Relaxed crystal structures

ZrSb (Cmcm), relaxed in r2SCAN:
{"group": "Cmcm", "cell": {"a": 3.857, "b": 10.485, "c": 14.111}, "sites": [["Zr", "4c", 0, 0.1233, 0.25], ["Zr", "8f", 0, 0.4285, 0.1077], ["Sb", "4c", 0, 0.8337, 0.25], ["Sb", "8f", 0, 0.1414, 0.0487]]}

Zr9W4B (P63/mmc), relaxed in r2SCAN:
{"group": "P6_3/mmc", "cell": {"a": 8.649, "c": 8.613}, "sites": [["Zr", "6h", 0.5397, 0.0794, 0.25], ["Zr", "12k", 0.2024, 0.4048, 0.0565], ["W", "2a", 0, 0, 0], ["W", "6h", 0.8908, 0.7816, 0.25], ["B", "2c", "1/3", "2/3", 0.25]]}

Zr9Mo4B (P63/mmc), relaxed in r2SCAN:
{"group": "P6_3/mmc", "cell": {"a": 8.635, "c": 8.569}, "sites": [["Zr", "6h", 0.5399, 0.0798, 0.25], ["Zr", "12k", 0.2032, 0.4064, 0.0558], ["Mo", "2a", 0, 0, 0], ["Mo", "6h", 0.8907, 0.7814, 0.25], ["B", "2c", "1/3", "2/3", 0.25]]}

Zr5CrSb2 (I4/mcm), relaxed in r2SCAN:
{"group": "I4/mcm", "cell": {"a": 11.163, "c": 5.559}, "sites": [["Zr", "4b", 0, 0.5, 0.25], ["Zr", "16k", 0.0762, 0.2099, 0], ["Cr", "4a", 0, 0, 0.25], ["Sb", "8h", 0.1622, 0.6622, 0]]}
